Relaxed surfaces of CsC16Ca4Hg2Tl (P-3m1)

Miller indices refer to the conventional cell with roughly a = 5.0 Å, c = 18.0 Å. A slab's termination, or an adsorbate's site, needn't be the most stable one. Unless it was free, the lattice is the bulk crystal's, which may come from another functional.

A (0001) slab (32 C, 8 Ca, 2 Cs, 4 Hg and 2 Tl atoms), relaxed in r2SCAN+rVV10 with the first 14 atoms held:
48
Lattice="4.9643 0 0 0 8.5984 0 0 0 34.5615" pbc="T T F"
Ca 0 0 13.555
Ca 2.482 4.299 13.555
Hg 0 2.866 15.013
Hg 2.482 7.165 15.013
Ca 2.482 1.433 16.047
Ca 0 5.732 16.047
Tl 0 0 17.281
Tl 2.482 4.299 17.281
Ca 0 2.866 18.514
Ca 2.482 7.165 18.514
Hg 2.482 1.433 19.549
Hg 0 5.732 19.549
Ca 0 0 21.006
Ca 2.482 4.299 21.006
Cs 0 8.585 8.239
C 0 2.844 11.146
C 2.482 2.841 11.138
C 1.239 3.558 11.131
C 3.725 3.558 11.131
C 1.239 4.99 11.131
C 3.725 4.99 11.131
C 0 5.704 11.15
C 2.482 5.707 11.134
C 1.244 0.695 11.165
C 3.72 0.695 11.165
C 0 1.415 11.161
C 2.482 1.412 11.159
C 0 7.133 11.163
C 2.482 7.136 11.153
C 1.245 7.853 11.163
C 3.72 7.853 11.163
C 1.243 0.741 23.431
C 3.721 0.741 23.431
C 0 1.458 23.423
C 2.482 1.455 23.415
C 0 2.888 23.403
C 2.482 2.884 23.401
C 1.238 3.604 23.396
C 3.727 3.604 23.396
C 1.238 5.045 23.399
C 3.727 5.045 23.399
C 0 5.761 23.408
C 2.482 5.764 23.399
C 0 7.19 23.428
C 2.482 7.194 23.412
C 1.243 7.908 23.43
C 3.721 7.908 23.43
Cs 2.482 4.313 26.323

A (0001) slab (16 C, 4 Ca, 1 Cs, 2 Hg and 1 Tl atoms), relaxed in r2SCAN+rVV10 with the first 5 atoms held:
24
Lattice="4.9643 0 0 -2.4821 4.2992 0 0 0 31.6143" pbc="T T F"
Ca 2.482 1.433 13.1
Tl 0 0 14.334
Ca 0 2.866 15.567
Hg 2.482 1.433 16.601
Ca 0 0 18.059
C 1.243 0.718 8.172
C 3.721 0.718 8.172
C 0 1.436 8.17
C 2.482 1.433 8.19
C 0 2.866 8.186
C 2.482 2.864 8.172
C -1.239 3.581 8.17
C 1.239 3.581 8.17
Ca 0 0 10.622
Hg 0 2.866 12.045
C 1.244 0.718 20.446
C 3.721 0.718 20.446
C 0 1.436 20.444
C 2.482 2.863 20.446
C -1.239 3.581 20.444
C 1.239 3.581 20.444
C 2.482 1.433 20.461
C 0 2.866 20.454
Cs 0 0 23.376

A (11-23) slab (80 C, 20 Ca, 5 Cs, 10 Hg and 5 Tl atoms), relaxed in r2SCAN+rVV10 with the first 39 atoms held:
120
Lattice="8.5984 0 0 4.2992 19.6473 0 0 0 27.9139" pbc="T T F"
Ca 2.866 9.554 12.128
Ca 4.299 4.024 12.545
Hg 5.732 10.511 12.52
C 0.718 1.331 12.781
C 3.581 1.327 12.784
C 5.017 1.33 12.785
C 7.881 1.329 12.78
C 3.582 14.553 12.836
C 5.017 14.555 12.837
C 7.881 14.555 12.832
C 9.316 14.557 12.833
Cs 4.299 17.766 12.808
Hg 7.165 5.373 13.097
Ca 8.598 11.86 13.072
Ca 1.433 6.33 13.489
C 2.866 0.846 13.925
C 1.436 0.858 13.93
C 5.732 0.85 13.927
C 7.163 0.86 13.931
Tl 4.299 7.472 13.957
C 5.732 14.098 13.988
C 7.163 14.086 13.983
C 10.034 14.084 13.983
C 11.465 14.093 13.987
Ca 7.165 8.613 14.424
Ca 8.598 3.083 14.842
Hg 10.031 9.57 14.816
C 0.718 0.389 15.081
C 3.581 0.388 15.077
C 5.017 0.39 15.078
C 7.881 0.387 15.081
C 3.582 13.614 15.129
C 5.017 13.616 15.13
C 7.881 13.613 15.133
C 9.316 13.614 15.134
Cs 8.598 16.825 15.105
Hg 2.866 4.432 15.394
Ca 4.299 10.919 15.369
Ca 5.732 5.389 15.786
Cs 8.211 3.457 6.805
C 4.913 15.878 8.237
Ca 8.901 14.121 8.319
C 3.685 16.008 8.266
Hg 7.292 7.559 8.356
C 3.687 3.589 8.563
C 4.927 3.652 8.56
Ca 10.169 8.577 8.666
C 7.209 15.509 9.242
Cs 8.268 18.44 9.247
Tl 4.291 9.876 9.325
C 5.824 15.571 9.276
C 11.383 15.809 9.345
C 10.001 15.897 9.352
C 2.777 2.994 9.47
C 1.387 3.053 9.47
C 5.808 3.088 9.535
C 7.191 3.187 9.581
Ca 7.19 10.634 9.572
Ca 8.69 5.039 10.1
Hg 10.052 11.47 10.063
C 3.578 2.339 10.515
C 0.728 2.413 10.546
C 5.014 2.367 10.531
C 3.591 15.422 10.513
C 5.018 15.354 10.49
C 7.876 15.351 10.489
C 9.325 15.481 10.532
C 7.865 2.452 10.579
Hg 2.76 6.62 10.806
Ca 4.197 12.763 10.878
Ca 5.682 7.425 11.026
C 2.86 1.807 11.642
Tl 8.555 8.607 11.559
C 1.432 1.834 11.65
C 5.735 1.824 11.653
C 7.163 1.847 11.662
C 5.743 14.959 11.671
C 7.166 14.974 11.675
C 10.033 15.038 11.698
C 11.457 15.029 11.693
C 7.166 13.008 16.213
C 10.025 13.041 16.233
C 5.744 13.067 16.234
C 11.453 13.094 16.25
C 5.731 19.629 16.244
C 7.154 19.644 16.247
C 10.039 19.564 16.221
C 11.463 19.561 16.22
Tl 8.677 6.483 16.468
Ca 4.464 2.175 16.998
Ca 3.114 7.76 17.071
C 7.855 12.195 17.176
C 5.021 12.313 17.222
C 9.326 12.272 17.229
C 3.583 12.355 17.246
C 12.17 19.137 17.393
C 9.306 19.182 17.406
C 5.021 19.262 17.433
C 7.879 19.257 17.43
Hg 6.07 8.026 17.5
Hg 7.197 3.359 17.731
C 5.73 11.166 17.747
C 7.143 11.153 17.813
C 4.901 9.978 17.906
C 2.845 11.294 17.881
C 3.528 10.024 18.011
C 10.042 11.362 18.012
Ca 1.481 4.096 18.142
Ca 8.769 9.446 18.53
Tl 4.323 5.055 18.621
C 11.493 18.742 18.578
C 10.111 18.818 18.581
C 7.074 19.055 18.647
C 5.688 19.111 18.68
Cs 4.588 16.188 18.797
Ca 7.22 5.899 19.437
Ca 8.309 0.825 19.669
C 9.212 18.635 19.662
C 7.985 18.765 19.69
Hg 1.706 6.648 19.794

A (11-20) slab (80 C, 20 Ca, 5 Cs, 10 Hg and 5 Tl atoms), relaxed in r2SCAN+rVV10 with the first 32 atoms held:
120
Lattice="8.5984 0 0 0 18.1815 0 0 0 28.787" pbc="T T F"
C 0.718 2.962 13.151
C 3.581 2.96 13.155
C 5.017 2.962 13.154
C 7.881 2.96 13.15
C 0.718 15.221 13.15
C 3.582 15.219 13.154
C 5.017 15.221 13.155
C 7.881 15.219 13.151
Cs 0 0 14.393
C 2.866 2.947 14.393
C 1.436 2.96 14.393
C 5.732 2.952 14.393
C 7.163 2.962 14.393
Ca 0 5.365 14.393
Hg 2.866 6.823 14.393
Ca 5.732 7.857 14.393
Tl 0 9.091 14.393
Ca 2.866 10.324 14.393
Hg 5.732 11.359 14.393
Ca 0 12.816 14.393
C 1.435 15.219 14.393
C 2.866 15.23 14.393
C 5.732 15.234 14.393
C 7.163 15.221 14.393
C 0.718 2.962 15.636
C 3.581 2.96 15.632
C 5.017 2.962 15.633
C 7.881 2.96 15.637
C 0.718 15.221 15.637
C 3.582 15.219 15.633
C 5.017 15.221 15.632
C 7.881 15.219 15.636
C 3.681 3.143 8.362
C 4.916 3.202 8.368
C 3.682 14.979 8.368
C 4.917 15.039 8.362
Cs 0 0 8.747
Ca 0.143 4.867 8.959
Tl 0 9.091 9.019
Ca 8.456 13.314 8.959
Ca 5.695 7.833 9.089
Ca 2.903 10.348 9.089
Hg 2.633 7.089 9.247
Hg 5.965 11.092 9.247
Cs 4.299 0 9.349
C 1.401 2.921 9.427
C 7.207 3.088 9.431
C 1.391 15.093 9.431
C 7.198 15.261 9.427
C 2.78 3.005 9.452
C 5.825 3.101 9.454
C 2.774 15.08 9.454
C 5.819 15.177 9.452
C 0.73 2.879 10.676
C 7.871 2.93 10.675
C 3.588 2.965 10.682
C 5.017 2.993 10.683
C 3.582 15.188 10.683
C 5.011 15.216 10.682
C 0.728 15.251 10.675
C 7.868 15.302 10.676
Hg 7.081 6.838 11.707
Hg 1.517 11.344 11.707
Ca 4.215 5.423 11.819
Ca 1.362 7.896 11.817
Tl 4.299 9.091 11.751
Ca 7.236 10.286 11.817
Ca 4.384 12.759 11.819
C 1.434 2.926 11.92
C 2.862 2.936 11.921
C 7.166 2.945 11.92
C 5.739 2.962 11.923
C 1.433 15.237 11.92
C 2.859 15.22 11.923
C 5.737 15.245 11.921
C 7.164 15.256 11.92
C 1.434 2.926 16.867
C 2.862 2.936 16.866
C 7.166 2.945 16.867
C 5.739 2.962 16.864
C 1.433 15.237 16.867
C 2.859 15.22 16.864
C 5.737 15.245 16.866
C 7.164 15.256 16.867
Ca 4.215 5.423 16.968
Ca 1.362 7.896 16.97
Tl 4.299 9.091 17.036
Ca 7.236 10.286 16.97
Ca 4.384 12.759 16.968
Hg 7.081 6.838 17.08
Hg 1.517 11.344 17.08
C 0.73 2.879 18.111
C 7.871 2.93 18.112
C 3.588 2.965 18.105
C 5.017 2.993 18.104
C 3.582 15.188 18.104
C 5.011 15.216 18.105
C 0.728 15.251 18.112
C 7.868 15.302 18.111
C 2.78 3.005 19.335
C 5.825 3.101 19.333
C 2.774 15.08 19.333
C 5.819 15.177 19.335
Cs 4.299 0 19.438
C 1.401 2.921 19.36
C 7.207 3.088 19.356
C 1.391 15.093 19.356
C 7.198 15.261 19.36
Hg 2.633 7.089 19.54
Hg 5.965 11.092 19.54
Ca 5.695 7.833 19.698
Ca 2.903 10.348 19.698
Ca 0.143 4.867 19.828
Tl 0 9.091 19.767
Ca 8.456 13.314 19.828
Cs 0 0 20.04
C 3.681 3.143 20.425
C 4.916 3.202 20.419
C 3.682 14.979 20.419
C 4.917 15.039 20.425

A (11-21) slab (80 C, 20 Ca, 5 Cs, 10 Hg and 5 Tl atoms), relaxed in r2SCAN+rVV10 with the first 47 atoms held:
120
Lattice="8.5984 0 0 4.2992 18.3501 0 0 0 29.4744" pbc="T T F"
C 2.866 2.249 12.676
C 1.436 2.262 12.678
C 5.732 2.253 12.677
C 7.163 2.264 12.679
Ca 8.598 4.644 13.004
C 3.582 14.575 13.109
C 5.017 14.577 13.109
C 7.881 14.576 13.105
C 9.316 14.578 13.105
Hg 2.866 6.089 13.201
Ca 5.732 7.113 13.341
Tl 8.598 8.336 13.508
Ca 2.866 9.558 13.674
Hg 5.732 10.583 13.814
C 0.718 2.096 13.91
C 3.581 2.094 13.906
C 5.017 2.096 13.906
C 7.881 2.093 13.91
Ca 8.598 12.027 14.011
C 5.732 14.423 14.339
C 7.163 14.41 14.337
C 10.034 14.408 14.336
C 11.465 14.418 14.338
Cs 8.598 17.343 14.737
C 1.433 1.917 15.136
C 2.864 1.928 15.138
C 5.735 1.926 15.138
C 7.165 1.913 15.136
Ca 4.299 4.309 15.463
C 3.582 14.24 15.564
C 5.017 14.242 15.564
C 7.881 14.24 15.568
C 9.316 14.242 15.569
Hg 7.165 5.753 15.66
Ca 10.031 6.778 15.8
Tl 4.299 8 15.967
Ca 7.165 9.222 16.134
Hg 10.031 10.247 16.274
C 0.718 1.76 16.366
C 3.581 1.758 16.369
C 5.017 1.76 16.369
C 7.881 1.758 16.365
Ca 4.299 11.691 16.471
C 5.734 14.072 16.796
C 7.165 14.082 16.797
C 10.031 14.087 16.798
C 11.462 14.074 16.796
C 4.911 14.927 8.341
C 3.677 15.015 8.33
Ca 8.838 13.306 8.78
C 7.981 2.905 9.174
C 9.217 2.952 9.185
Cs 8.481 18.163 9.178
C 5.827 14.88 9.421
C 7.211 14.895 9.402
C 11.378 15.043 9.436
C 10.005 15.205 9.433
Cs 4.225 17.999 9.759
Ca 4.436 4.582 10.067
C 5.698 2.577 10.205
C 7.079 2.649 10.239
C 2.909 2.747 10.237
C 1.525 2.729 10.252
Hg 7.075 6.587 10.715
Ca 10.087 7.552 10.732
C 5.016 14.847 10.652
C 3.589 14.887 10.658
C 7.874 14.94 10.658
C 9.328 15.04 10.673
Tl 4.286 8.95 10.838
Ca 7.219 9.891 11.017
Hg 10.098 10.904 11.149
C 3.571 2.416 11.445
C 5.029 2.372 11.439
C 7.886 2.445 11.453
C 0.717 2.455 11.454
Ca 4.237 12.339 11.629
C 5.741 14.728 11.888
C 7.166 14.755 11.888
C 10.033 14.8 11.896
C 11.459 14.777 11.893
C 1.446 1.731 17.597
C 2.874 1.747 17.61
C 5.73 1.792 17.611
C 7.153 1.769 17.595
Cs 4.305 17.004 17.845
C 5.015 13.612 17.943
C 7.853 13.602 17.977
C 3.587 13.653 17.95
C 9.332 13.681 18.011
Ca 8.655 4.29 18.149
Hg 2.768 5.805 18.446
Ca 5.757 6.561 18.415
C 0.716 1.909 18.817
C 7.879 1.966 18.814
Tl 8.747 7.679 18.791
C 5.734 12.701 18.797
C 3.569 1.909 18.86
C 5.044 2.01 18.853
C 7.141 12.759 18.869
C 11.44 12.868 18.888
Ca 3.15 9.2 18.973
Hg 6.049 9.583 18.984
C 10.053 13.06 19.056
Ca 8.802 11.06 19.299
C 4.905 11.591 19.261
C 3.523 11.661 19.338
C 1.455 2.397 19.946
C 5.749 2.566 19.948
C 7.164 2.608 19.888
C 2.855 2.243 20.017
C 7.991 3.467 20.727
C 9.363 3.336 20.807
Hg 6.661 5.37 21.155
Tl 3.938 6.904 21.203
Ca 4.11 3.597 21.449
Ca 9.587 5.633 21.453
Hg 9.839 8.81 21.581
Ca 6.742 8.356 21.656
Cs 11.257 12.386 22.1

A (11-22) slab (80 C, 20 Ca, 5 Cs, 10 Hg and 5 Tl atoms), relaxed in r2SCAN+rVV10 with the first 50 atoms held:
120
Lattice="8.5984 0 0 0 18.847 0 0 0 29.9094" pbc="T T F"
Tl 0 7.462 12.56
Cs 4.299 16.886 12.56
Ca 2.866 8.652 12.885
C 0.718 13.704 12.976
C 3.582 13.7 12.979
C 5.017 13.702 12.98
C 7.881 13.701 12.975
Hg 5.732 9.65 13.158
C 1.433 0.886 13.338
C 2.864 0.896 13.341
C 5.735 0.894 13.34
C 7.165 0.882 13.337
Ca 0 11.056 13.542
Ca 4.299 3.214 13.973
C 1.435 13.374 14.174
C 2.866 13.384 14.177
C 5.732 13.389 14.178
C 7.163 13.376 14.175
Hg 7.165 4.621 14.357
C 0.718 0.57 14.536
C 3.581 0.567 14.539
C 5.017 0.569 14.54
C 7.881 0.568 14.535
Ca 1.433 5.618 14.63
Tl 4.299 6.808 14.955
Cs 0 16.232 14.955
Ca 7.165 7.998 15.28
C 0.718 13.049 15.374
C 3.582 13.048 15.37
C 5.017 13.05 15.37
C 7.881 13.047 15.373
Hg 1.433 8.996 15.552
C 1.436 0.241 15.734
C 2.866 0.228 15.731
C 5.732 0.232 15.732
C 7.163 0.243 15.735
Ca 4.299 10.402 15.936
Ca 0 2.56 16.368
C 1.433 12.735 16.573
C 2.864 12.722 16.569
C 5.734 12.72 16.569
C 7.165 12.73 16.572
Hg 2.866 3.967 16.752
C 0.718 18.762 16.934
C 3.581 18.761 16.93
C 5.017 18.763 16.93
C 7.881 18.76 16.934
Ca 5.732 4.965 17.024
Tl 0 6.155 17.349
Cs 4.299 15.578 17.349
C 4.909 14.486 8.268
C 3.682 14.611 8.273
Ca 0.263 12.897 8.432
Hg 7.166 6.451 9.303
C 5.824 14.341 9.335
C 7.21 14.319 9.314
C 2.786 14.558 9.374
C 1.406 14.666 9.377
Cs 8.554 17.72 9.484
Ca 1.573 7.235 9.619
C 3.682 2.057 9.977
C 4.916 2.1 9.99
Tl 4.328 8.676 10.043
Ca 7.236 9.448 10.344
Ca 0.072 3.537 10.557
Hg 1.503 10.329 10.559
C 5.019 14.242 10.563
C 3.591 14.303 10.576
C 7.874 14.281 10.568
C 0.73 14.393 10.593
C 1.396 1.602 10.951
C 2.783 1.632 10.984
C 5.817 1.701 11.007
C 7.204 1.704 10.987
Ca 4.227 11.706 11.252
C 2.859 14.046 11.793
C 5.743 13.985 11.78
C 7.166 14.009 11.782
C 1.435 14.065 11.796
Hg 2.672 5.335 11.853
Ca 5.64 6.348 12.045
C 0.731 1.206 12.133
C 3.582 1.248 12.149
C 7.867 1.231 12.142
C 5.017 1.263 12.153
C 0.731 12.386 17.768
C 3.581 12.354 17.756
C 5.016 12.368 17.761
C 7.867 12.411 17.776
Ca 2.959 7.268 17.865
Hg 5.927 8.282 18.057
C 5.739 18.418 18.117
C 7.163 18.399 18.113
C 1.432 18.455 18.128
C 2.855 18.478 18.129
Ca 4.371 1.911 18.658
C 1.394 11.913 18.922
C 2.782 11.916 18.902
C 5.816 11.984 18.925
C 7.202 12.015 18.959
C 7.869 18.071 19.316
C 0.724 18.182 19.342
C 3.58 18.222 19.347
C 5.008 18.161 19.333
Hg 7.096 3.287 19.351
Ca 8.526 10.08 19.352
Ca 1.362 4.169 19.565
Tl 4.27 4.94 19.866
C 3.683 11.517 19.92
C 4.916 11.56 19.933
Ca 7.025 6.382 20.29
Cs 0.045 14.744 20.425
C 7.192 17.798 20.533
C 5.813 17.906 20.535
Hg 1.433 7.165 20.607
C 1.388 18.145 20.596
C 2.774 18.123 20.574
Ca 8.335 0.72 21.478
C 4.917 17.853 21.637
C 3.69 17.978 21.641

A (10-10) slab (48 C, 12 Ca, 3 Cs, 6 Hg and 3 Tl atoms), relaxed in r2SCAN+rVV10 with the first 24 atoms held:
72
Lattice="4.9643 0 0 0 18.1815 0 0 0 30.7107" pbc="T T F"
C 0 2.96 13.92
C 2.482 2.952 13.922
Ca 2.482 7.857 13.922
Hg 2.482 11.359 13.922
C 0 15.219 13.92
C 2.482 15.234 13.922
C 1.243 2.962 14.638
C 3.721 2.962 14.638
C 1.243 15.221 14.638
C 3.721 15.221 14.638
Cs 0 0 15.355
Ca 0 5.365 15.355
Tl 0 9.091 15.355
Ca 0 12.816 15.355
C 1.243 2.96 16.073
C 3.721 2.96 16.073
C 1.243 15.219 16.073
C 3.721 15.219 16.073
C 2.482 2.947 16.788
C 0 2.962 16.791
Hg 2.482 6.823 16.788
Ca 2.482 10.324 16.788
C 0 15.221 16.791
C 2.482 15.23 16.788
Hg 2.482 5.33 7.82
Ca 2.482 11.115 8.942
Ca 0 6.585 9.091
Cs 2.482 15.97 9.497
C 2.482 4.008 9.81
C 0 4.189 9.876
C 0 12.901 10.328
C 2.482 12.959 10.321
C 1.231 3.693 10.431
C 3.733 3.693 10.431
Tl 2.482 8.582 10.755
C 1.237 13.412 10.849
C 3.727 13.412 10.849
C 1.236 3.14 11.785
C 3.729 3.14 11.785
Ca 2.482 5.5 11.75
Ca 0 10.786 11.78
C 1.239 14.349 11.973
C 3.726 14.349 11.973
Hg 0 7.354 12.257
C 2.482 3 12.486
C 0 3.058 12.496
C 0 14.722 12.572
C 2.482 14.723 12.575
C 0 3.459 18.138
C 2.482 3.458 18.136
C 0 15.124 18.214
C 2.482 15.181 18.225
Hg 0 10.828 18.454
C 1.239 3.832 18.738
C 3.726 3.832 18.738
Ca 0 7.395 18.931
C 1.236 15.042 18.926
C 3.729 15.042 18.926
Ca 2.482 12.682 18.96
C 1.237 4.769 19.862
C 3.727 4.769 19.862
Tl 2.482 9.599 19.955
C 1.231 14.489 20.28
C 3.733 14.489 20.28
C 2.482 5.222 20.389
C 0 5.28 20.383
C 0 13.993 20.834
C 2.482 14.173 20.901
Cs 2.482 2.212 21.214
Ca 0 11.596 21.62
Ca 2.482 7.066 21.769
Hg 2.482 12.851 22.891

A (10-10) slab (80 C, 20 Ca, 5 Cs, 10 Hg and 5 Tl atoms), relaxed in r2SCAN+rVV10 with the first 24 atoms held:
120
Lattice="4.9643 0 0 0 18.1815 0 0 0 39.3091" pbc="T T F"
C 0 2.952 18.221
C 2.482 2.96 18.219
Ca 0 7.857 18.221
Hg 0 11.359 18.221
C 0 15.234 18.221
C 2.482 15.219 18.219
C 1.239 2.962 18.937
C 3.725 2.962 18.937
C 1.239 15.221 18.937
C 3.725 15.221 18.937
Cs 2.482 0 19.655
Ca 2.482 5.365 19.655
Tl 2.482 9.091 19.655
Ca 2.482 12.816 19.655
C 1.239 2.96 20.372
C 3.725 2.96 20.372
C 1.239 15.219 20.372
C 3.725 15.219 20.372
C 0 2.947 21.088
C 2.482 2.962 21.09
Hg 0 6.823 21.088
Ca 0 10.324 21.088
C 0 15.23 21.088
C 2.482 15.221 21.09
Hg 2.482 5.172 7.774
Ca 2.482 10.944 8.764
Ca 0 6.467 9.018
Cs 2.482 15.706 9.604
C 2.482 3.944 9.827
C 0 4.114 9.885
C 0 12.676 10.201
C 2.482 12.715 10.223
C 1.232 3.627 10.447
C 3.733 3.627 10.447
Tl 2.482 8.429 10.568
C 1.236 13.105 10.797
C 3.728 13.105 10.797
Ca 0 10.614 11.654
C 1.236 3.072 11.798
C 3.729 3.072 11.798
Ca 2.482 5.444 11.782
C 1.238 13.906 12.016
C 3.726 13.906 12.016
Hg 0 7.28 12.169
C 2.482 2.929 12.497
C 0 2.983 12.511
C 0 14.245 12.642
C 2.482 14.249 12.633
Ca 2.482 8.137 13.771
Hg 2.482 11.155 13.832
C 0 2.888 13.936
C 2.482 2.875 13.931
C 0 14.788 13.964
C 2.482 14.768 13.966
C 1.243 2.885 14.648
C 3.721 2.885 14.648
C 1.246 14.943 14.66
C 3.719 14.943 14.66
Ca 0 5.416 15.174
Tl 0 9.203 15.271
Cs 0 18.063 15.259
Ca 0 12.618 15.403
C 1.243 2.914 16.079
C 3.722 2.914 16.079
C 1.243 15.133 16.081
C 3.721 15.133 16.081
Hg 2.482 6.871 16.615
C 0 2.939 16.791
C 2.482 2.917 16.792
Ca 2.482 10.281 16.812
C 0 15.172 16.793
C 2.482 15.195 16.789
C 0 3.01 22.517
C 2.482 2.987 22.521
Ca 2.482 7.901 22.497
C 0 15.242 22.518
C 2.482 15.265 22.518
Hg 2.482 11.31 22.694
C 1.243 3.049 23.228
C 3.721 3.049 23.228
C 1.243 15.268 23.23
C 3.722 15.268 23.23
Ca 0 5.563 23.906
Cs 0 0.119 24.05
Tl 0 8.979 24.038
Ca 0 12.766 24.135
C 1.246 3.238 24.649
C 3.719 3.238 24.649
C 1.243 15.296 24.661
C 3.721 15.296 24.661
C 0 3.394 25.345
C 2.482 3.413 25.343
C 0 15.293 25.373
C 2.482 15.306 25.378
Hg 2.482 7.026 25.477
Ca 2.482 10.044 25.538
C 0 3.937 26.667
C 2.482 3.932 26.676
C 0 15.198 26.799
C 2.482 15.253 26.812
Hg 0 10.902 27.14
C 1.238 4.275 27.293
C 3.726 4.275 27.293
Ca 2.482 12.738 27.527
C 1.236 15.109 27.511
C 3.729 15.109 27.511
Ca 0 7.567 27.655
C 1.236 5.077 28.512
C 3.728 5.077 28.512
Tl 2.482 9.753 28.741
C 1.232 14.554 28.862
C 3.733 14.554 28.862
C 0 5.505 29.108
C 2.482 5.466 29.086
C 0 14.067 29.424
C 2.482 14.238 29.482
Cs 2.482 2.476 29.705
Ca 0 11.715 30.291
Ca 2.482 7.238 30.545
Hg 2.482 13.009 31.535
